Relaxed structures from a DFT study of a vacancy of Be in BeO (P63mc)

They can include metastable forms and reference structures, such as a clean host or a free molecule. Learned potentials proposed many of the starting structures, and made any amorphous part.

A periodic cell (Be149O150, charge -1, net moment 1 μB), relaxed in HSEsol:
299
Lattice="13.3585 0 0 -6.6792 11.5688 0 0 0 13.0094" pbc="T T T"
O -0.001 1.544 1.64
O 2.676 1.546 1.643
O 5.344 1.542 1.64
O 8.013 1.542 1.64
O 10.681 1.546 1.643
O 4.006 3.85 1.643
O 9.351 3.85 1.643
O -1.337 3.856 1.64
O 1.336 3.856 1.64
O 6.679 3.852 1.641
O -2.671 6.169 1.64
O -0.001 6.171 1.64
O 2.669 6.169 1.64
O 5.338 6.157 1.645
O 8.019 6.157 1.645
O -3.994 8.486 1.645
O -1.331 8.487 1.643
O 1.329 8.487 1.643
O 3.993 8.486 1.645
O -5.335 10.808 1.645
O -2.669 10.8 1.641
O -0.001 10.8 1.64
O 2.667 10.8 1.641
O 5.334 10.808 1.645
O 6.679 8.484 1.818
Be 5.281 7.677 2.142
Be 8.076 7.677 2.142
Be 6.679 10.097 2.142
Be 1.34 0.777 2.161
Be 4.008 0.771 2.166
Be 6.679 0.771 2.167
Be 9.349 0.771 2.166
Be 12.017 0.777 2.161
Be -0.001 3.084 2.164
Be 2.672 3.085 2.167
Be 5.344 3.084 2.166
Be 8.013 3.084 2.166
Be 10.685 3.085 2.167
Be -1.337 5.399 2.164
Be 1.336 5.399 2.164
Be 4.004 5.392 2.161
Be 6.679 5.397 2.16
Be 9.353 5.392 2.161
Be -2.665 7.714 2.161
Be -0.001 7.714 2.167
Be 2.663 7.714 2.161
Be -4.007 10.027 2.16
Be -1.336 10.028 2.166
Be 1.335 10.028 2.166
Be 4.005 10.027 2.16
O 1.336 0.774 3.808
O 4.008 0.772 3.808
O 6.679 0.771 3.808
O 9.349 0.772 3.808
O 12.021 0.774 3.808
O -0.001 3.086 3.807
O 2.67 3.085 3.809
O 5.343 3.084 3.808
O 8.014 3.084 3.808
O 10.687 3.085 3.809
O -1.336 5.398 3.807
O 1.334 5.398 3.807
O 4.005 5.397 3.808
O 6.679 5.396 3.808
O 9.352 5.397 3.808
O -2.67 7.712 3.808
O -0.001 7.712 3.809
O 2.669 7.712 3.808
O 5.341 7.711 3.799
O 8.016 7.711 3.799
O -4.006 10.028 3.808
O -1.336 10.027 3.808
O 1.334 10.027 3.808
O 4.005 10.028 3.808
O 6.679 10.029 3.799
Be -0.001 1.543 4.336
Be 2.671 1.543 4.337
Be 5.343 1.543 4.337
Be 8.014 1.543 4.337
Be 10.686 1.543 4.337
Be -1.336 3.857 4.336
Be 1.335 3.857 4.336
Be 4.006 3.856 4.337
Be 6.679 3.855 4.336
Be 9.351 3.856 4.337
Be -2.672 6.17 4.336
Be -0.001 6.17 4.336
Be 2.67 6.17 4.336
Be 5.343 6.164 4.334
Be 8.014 6.164 4.334
Be -4.004 8.487 4.334
Be -1.336 8.484 4.337
Be 1.335 8.484 4.337
Be 4.002 8.487 4.334
Be 6.679 8.484 4.335
Be -5.339 10.8 4.334
Be -2.672 10.798 4.336
Be -0.001 10.798 4.337
Be 2.67 10.798 4.336
Be 5.338 10.8 4.334
O -0.001 1.543 5.974
O 2.671 1.542 5.975
O 5.343 1.543 5.975
O 8.014 1.543 5.975
O 10.686 1.542 5.975
O -1.336 3.857 5.975
O 1.335 3.857 5.975
O 4.007 3.856 5.975
O 6.679 3.856 5.974
O 9.35 3.856 5.975
O -2.672 6.17 5.974
O -0.001 6.17 5.975
O 2.671 6.17 5.974
O 5.343 6.171 5.971
O 8.014 6.171 5.971
O -4.009 8.483 5.971
O -1.337 8.484 5.975
O 1.335 8.484 5.975
O 4.008 8.483 5.971
O 6.679 8.484 5.968
O -5.345 10.797 5.971
O -2.672 10.798 5.974
O -0.001 10.798 5.975
O 2.671 10.798 5.974
O 5.344 10.797 5.971
Be 1.334 0.77 6.507
Be 4.006 0.771 6.507
Be 6.679 0.771 6.506
Be 9.351 0.771 6.507
Be 12.023 0.77 6.507
Be -0.001 3.084 6.507
Be 2.671 3.085 6.507
Be 5.343 3.086 6.507
Be 8.014 3.086 6.507
Be 10.686 3.085 6.507
Be -1.337 5.399 6.507
Be 1.336 5.399 6.507
Be 4.008 5.4 6.507
Be 6.679 5.4 6.507
Be 9.349 5.4 6.507
Be -2.674 7.713 6.507
Be -0.001 7.713 6.507
Be 2.673 7.713 6.507
Be 5.344 7.714 6.512
Be 8.013 7.714 6.512
Be -4.01 10.026 6.507
Be -1.337 10.026 6.507
Be 1.336 10.026 6.507
Be 4.008 10.026 6.507
Be 6.679 10.024 6.512
O 1.335 0.772 8.141
O 4.007 0.771 8.141
O 6.679 0.771 8.142
O 9.35 0.771 8.141
O 12.022 0.772 8.141
O -0.001 3.085 8.143
O 2.671 3.085 8.142
O 5.343 3.085 8.141
O 8.014 3.085 8.141
O 10.686 3.085 8.142
O -1.337 5.399 8.143
O 1.335 5.399 8.143
O 4.006 5.399 8.141
O 6.679 5.398 8.138
O 9.351 5.399 8.141
O -2.672 7.712 8.141
O -0.001 7.712 8.142
O 2.671 7.712 8.141
O 5.344 7.714 8.142
O 8.013 7.714 8.142
O -4.008 10.027 8.138
O -1.336 10.027 8.141
O 1.335 10.027 8.141
O 4.006 10.027 8.138
O 6.679 10.025 8.142
Be -0.001 1.539 8.679
Be 2.669 1.541 8.676
Be 5.342 1.543 8.675
Be 8.015 1.543 8.675
Be 10.688 1.541 8.676
Be -1.337 3.856 8.676
Be 1.335 3.856 8.676
Be 4.007 3.859 8.676
Be 6.679 3.86 8.677
Be 9.35 3.859 8.676
Be -2.676 6.172 8.679
Be -0.001 6.171 8.676
Be 2.674 6.172 8.679
Be 5.345 6.175 8.685
Be 8.012 6.175 8.685
Be -4.013 8.484 8.685
Be -1.339 8.483 8.676
Be 1.337 8.483 8.676
Be 4.012 8.484 8.685
Be 6.679 8.484 8.71
Be -5.347 10.793 8.685
Be -2.676 10.796 8.677
Be -0.001 10.797 8.675
Be 2.674 10.796 8.677
Be 5.345 10.793 8.685
O -0.001 1.543 10.312
O 2.674 1.544 10.308
O 5.344 1.542 10.31
O 8.013 1.542 10.31
O 10.683 1.544 10.308
O -1.337 3.856 10.311
O 1.335 3.856 10.311
O 4.007 3.853 10.308
O 6.679 3.851 10.309
O 9.35 3.853 10.308
O -2.672 6.17 10.312
O -0.001 6.17 10.311
O 2.671 6.17 10.312
O 5.344 6.161 10.305
O 8.013 6.161 10.305
O -4.001 8.49 10.305
O -1.334 8.485 10.308
O 1.332 8.485 10.308
O 3.999 8.49 10.305
O 6.679 8.484 10.33
O -5.335 10.801 10.305
O -2.668 10.8 10.309
O -0.001 10.799 10.31
O 2.667 10.8 10.309
O 5.334 10.801 10.305
Be 4.006 0.77 10.842
Be 6.679 0.771 10.841
Be 9.351 0.77 10.842
Be -0.001 3.082 10.844
Be 2.673 3.084 10.843
Be 5.343 3.087 10.842
Be 8.014 3.087 10.842
Be 10.684 3.084 10.843
Be -1.339 5.4 10.844
Be 1.338 5.4 10.844
Be 6.679 5.407 10.847
Be -0.001 7.715 10.843
Be -4.015 10.022 10.847
Be -1.338 10.026 10.842
Be 1.337 10.026 10.842
Be 4.014 10.022 10.847
Be 1.335 0.762 10.85
Be 12.022 0.762 10.85
Be 4.015 5.403 10.85
Be 9.342 5.403 10.85
Be -2.68 7.717 10.85
Be 2.678 7.717 10.85
Be 5.353 7.719 10.913
Be 8.004 7.719 10.913
Be 6.679 10.014 10.913
O 1.353 0.801 12.482
O 4.012 0.773 12.48
O 6.679 0.771 12.479
O 9.345 0.773 12.48
O 12.004 0.801 12.482
O -0.001 3.09 12.48
O 2.672 3.085 12.48
O 5.344 3.08 12.48
O 8.013 3.08 12.48
O 10.685 3.085 12.48
O -1.333 5.397 12.48
O 1.331 5.397 12.48
O 3.99 5.369 12.482
O 6.679 5.389 12.478
O 9.367 5.369 12.482
O 5.215 7.639 12.464
O 8.142 7.639 12.464
O -2.638 7.713 12.482
O -0.001 7.714 12.48
O 2.636 7.713 12.482
O -4 10.031 12.478
O -1.332 10.03 12.48
O 1.331 10.03 12.48
O 3.998 10.031 12.478
O 6.679 10.173 12.464
Be -0.001 1.536 13
Be 2.673 1.545 13.007
Be 5.343 1.542 13.007
Be 8.014 1.542 13.007
Be 10.684 1.545 13.007
Be -1.338 3.856 13.006
Be 1.336 3.856 13.006
Be 4.006 3.853 13.007
Be 6.679 3.864 13.004
Be 9.352 3.853 13.007
Be -2.678 6.173 13
Be -0.001 6.171 13.006
Be 2.676 6.173 13
Be 5.342 6.198 12.989
Be 8.015 6.198 12.989
Be -4.032 8.469 12.989
Be -1.333 8.484 13.007
Be 1.332 8.484 13.007
Be 4.031 8.469 12.989
Be -5.369 10.784 12.989
Be -2.679 10.794 13.004
Be -0.001 10.798 13.007
Be 2.678 10.794 13.004
Be 5.367 10.784 12.989

A periodic cell (Be149O150, charge -2), relaxed in HSEsol:
299
Lattice="13.3585 0 0 -6.6792 11.5688 0 0 0 13.0094" pbc="T T T"
O -0.001 1.545 1.643
O 2.676 1.548 1.641
O 5.344 1.544 1.639
O 8.013 1.544 1.639
O 10.681 1.548 1.641
O -1.337 3.858 1.64
O 1.335 3.858 1.64
O 4.008 3.856 1.641
O 6.679 3.854 1.639
O 9.349 3.856 1.641
O -2.671 6.169 1.64
O -0.001 6.17 1.64
O 2.67 6.169 1.64
O 5.34 6.163 1.641
O 8.017 6.163 1.641
O -4.006 8.483 1.643
O -1.335 8.483 1.64
O 1.334 8.483 1.64
O 4.005 8.483 1.643
O -2.665 10.799 1.641
O -0.001 10.799 1.641
O 2.664 10.799 1.641
O 6.679 8.457 1.669
O -5.32 10.811 1.669
O 5.319 10.811 1.669
Be 6.679 10.026 2.119
Be 1.337 0.766 2.166
Be 4.005 0.77 2.164
Be 6.679 0.772 2.166
Be 9.353 0.77 2.164
Be 12.02 0.766 2.166
Be -0.001 3.079 2.164
Be 2.671 3.083 2.165
Be 5.343 3.085 2.166
Be 8.014 3.085 2.166
Be 10.686 3.083 2.165
Be -1.338 5.398 2.166
Be 1.336 5.398 2.166
Be 4.009 5.4 2.165
Be 6.679 5.402 2.164
Be 9.348 5.4 2.165
Be -2.678 7.716 2.164
Be -0.001 7.714 2.166
Be 2.676 7.716 2.164
Be 5.349 7.714 2.166
Be 8.009 7.714 2.166
Be -4.012 10.031 2.166
Be -1.338 10.028 2.165
Be 1.337 10.028 2.165
Be 4.011 10.031 2.166
O 1.337 0.778 3.811
O 4.009 0.772 3.806
O 6.679 0.772 3.807
O 9.349 0.772 3.806
O 12.021 0.778 3.811
O -0.001 3.089 3.806
O 2.671 3.087 3.807
O 5.343 3.085 3.807
O 8.014 3.085 3.807
O 10.686 3.087 3.807
O -1.336 5.399 3.807
O 1.335 5.399 3.807
O 4.005 5.397 3.807
O 6.679 5.397 3.806
O 9.352 5.397 3.807
O -2.669 7.711 3.806
O -0.001 7.712 3.807
O 2.668 7.711 3.806
O 5.338 7.708 3.811
O 8.019 7.708 3.811
O -4.002 10.024 3.811
O -1.334 10.026 3.807
O 1.333 10.026 3.807
O 4.001 10.024 3.811
O 6.679 10.026 3.801
Be -0.001 1.542 4.337
Be 2.669 1.541 4.338
Be 5.341 1.542 4.338
Be 8.016 1.542 4.338
Be 10.688 1.541 4.338
Be -1.336 3.855 4.337
Be 1.335 3.855 4.337
Be 4.006 3.857 4.337
Be 6.679 3.858 4.338
Be 9.351 3.857 4.337
Be -2.673 6.171 4.337
Be -0.001 6.17 4.337
Be 2.672 6.171 4.337
Be 5.343 6.173 4.338
Be 8.014 6.173 4.338
Be -4.009 8.484 4.337
Be -1.338 8.484 4.337
Be 1.336 8.484 4.337
Be 4.008 8.484 4.337
Be 6.679 8.491 4.332
Be -5.35 10.794 4.332
Be -2.675 10.797 4.338
Be -0.001 10.797 4.337
Be 2.673 10.797 4.338
Be 5.349 10.794 4.332
O -0.001 1.548 5.967
O 2.675 1.545 5.971
O 5.344 1.543 5.975
O 8.014 1.543 5.975
O 10.682 1.545 5.971
O -1.337 3.858 5.973
O 1.336 3.858 5.973
O 4.008 3.856 5.974
O 6.679 3.855 5.975
O 9.35 3.856 5.974
O -2.672 6.169 5.973
O -0.001 6.17 5.974
O 2.67 6.169 5.973
O 5.343 6.166 5.971
O 8.014 6.166 5.971
O -4.004 8.481 5.967
O -1.335 8.484 5.973
O 1.334 8.484 5.973
O 4.003 8.481 5.967
O 6.679 8.483 5.969
O -5.344 10.798 5.969
O -2.668 10.8 5.971
O -0.001 10.798 5.974
O 2.667 10.8 5.971
O 5.342 10.798 5.969
Be 1.333 0.767 6.511
Be 4.003 0.769 6.511
Be 6.679 0.771 6.509
Be 9.354 0.769 6.511
Be 12.025 0.767 6.511
Be -0.001 3.081 6.509
Be 2.671 3.082 6.509
Be 5.342 3.085 6.509
Be 8.015 3.085 6.509
Be 10.686 3.082 6.509
Be -1.338 5.398 6.507
Be 1.336 5.398 6.507
Be 4.009 5.4 6.509
Be 6.679 5.403 6.511
Be 9.348 5.4 6.509
Be -2.676 7.715 6.509
Be -0.001 7.714 6.507
Be 2.675 7.715 6.509
Be 5.345 7.717 6.511
Be 8.012 7.717 6.511
Be -4.013 10.026 6.511
Be -1.339 10.028 6.509
Be 1.338 10.028 6.509
Be 4.012 10.026 6.511
Be 6.679 10.026 6.532
O 1.334 0.787 8.124
O 4.007 0.771 8.143
O 6.679 0.771 8.143
O 9.35 0.771 8.143
O 12.023 0.787 8.124
O -0.001 3.093 8.14
O 2.671 3.09 8.14
O 5.343 3.085 8.143
O 8.015 3.085 8.143
O 10.686 3.09 8.14
O -1.335 5.4 8.142
O 1.334 5.4 8.142
O 4.003 5.396 8.14
O 6.679 5.399 8.143
O 9.354 5.396 8.14
O -2.666 7.709 8.14
O -0.001 7.711 8.142
O 2.664 7.709 8.14
O 5.328 7.706 8.124
O 8.029 7.706 8.124
O -3.995 10.017 8.124
O -1.333 10.024 8.14
O 1.331 10.024 8.14
O 3.994 10.017 8.124
O 6.679 10.026 8.145
Be -0.001 1.531 8.678
Be 2.659 1.536 8.686
Be 5.338 1.54 8.678
Be 8.019 1.54 8.678
Be 10.698 1.536 8.686
Be -1.336 3.854 8.676
Be 1.334 3.854 8.676
Be 4.004 3.858 8.677
Be 6.679 3.861 8.678
Be 9.353 3.858 8.677
Be -2.674 6.172 8.676
Be -0.001 6.17 8.674
Be 2.673 6.172 8.676
Be 5.343 6.184 8.686
Be 8.014 6.184 8.686
Be -4.018 8.49 8.678
Be -1.339 8.484 8.676
Be 1.338 8.484 8.676
Be 4.017 8.49 8.678
Be 6.679 8.493 8.733
Be -5.352 10.793 8.733
Be -2.684 10.791 8.686
Be -0.001 10.794 8.677
Be 2.683 10.791 8.686
Be 5.35 10.793 8.733
O 5.347 1.545 10.312
O 8.01 1.545 10.312
O -0.001 1.552 10.305
O 2.69 1.577 10.313
O 10.668 1.577 10.313
O -1.335 3.862 10.312
O 1.334 3.862 10.312
O 4.006 3.857 10.313
O 6.679 3.851 10.312
O 9.351 3.857 10.313
O 5.322 6.137 10.313
O 8.035 6.137 10.313
O -2.667 6.168 10.312
O -0.001 6.17 10.312
O 2.665 6.168 10.312
O 6.679 8.314 10.259
O -4 8.479 10.305
O -1.332 8.48 10.312
O 1.331 8.48 10.312
O 3.999 8.479 10.305
O -2.633 10.797 10.313
O -0.001 10.796 10.313
O 2.632 10.797 10.313
O -5.197 10.882 10.259
O 5.196 10.882 10.259
Be 1.329 0.726 10.828
Be 12.028 0.726 10.828
Be 3.997 0.765 10.833
Be 6.679 0.77 10.839
Be 9.361 0.765 10.833
Be -0.001 3.069 10.838
Be 2.672 3.085 10.841
Be 5.341 3.086 10.839
Be 8.016 3.086 10.839
Be 10.685 3.085 10.841
Be -1.337 5.399 10.841
Be 1.336 5.399 10.841
Be 4.008 5.398 10.841
Be 6.679 5.411 10.833
Be 9.35 5.398 10.841
Be -2.686 7.72 10.838
Be -0.001 7.713 10.841
Be 2.685 7.72 10.838
Be 5.379 7.74 10.828
Be 7.978 7.74 10.828
Be -4.051 10.044 10.828
Be -1.337 10.027 10.841
Be 1.335 10.027 10.841
Be 4.049 10.044 10.828
O 1.337 0.78 12.485
O 4.008 0.772 12.481
O 6.679 0.771 12.481
O 9.349 0.772 12.481
O 12.02 0.78 12.485
O -0.001 3.089 12.482
O 2.671 3.09 12.485
O 5.342 3.085 12.481
O 8.015 3.085 12.481
O 10.686 3.09 12.485
O -1.335 5.4 12.482
O 1.334 5.4 12.482
O 4.003 5.396 12.485
O 6.679 5.397 12.481
O 9.355 5.396 12.485
O -2.669 7.711 12.482
O -0.001 7.711 12.482
O 2.668 7.711 12.482
O 5.336 7.706 12.485
O 8.021 7.706 12.485
O -3.999 10.024 12.485
O -1.332 10.024 12.485
O 1.331 10.024 12.485
O 3.998 10.024 12.485
O 6.679 10.026 12.66
Be -0.001 1.526 12.998
Be 2.66 1.535 13.001
Be 5.339 1.54 13.004
Be 8.019 1.54 13.004
Be 10.697 1.535 13.001
Be -1.335 3.853 13.006
Be 1.333 3.853 13.006
Be 4.005 3.858 13.008
Be 6.679 3.861 13.004
Be 9.352 3.858 13.008
Be -2.675 6.173 13.006
Be -0.001 6.17 13.007
Be 2.673 6.173 13.006
Be 5.344 6.183 13.001
Be 8.013 6.183 13.001
Be -4.023 8.492 12.998
Be -1.34 8.484 13.006
Be 1.339 8.484 13.006
Be 4.021 8.492 12.998
Be 6.679 8.525 12.977
Be -5.38 10.777 12.977
Be -2.685 10.792 13.001
Be -0.001 10.795 13.008
Be 2.683 10.792 13.001
Be 5.379 10.777 12.977
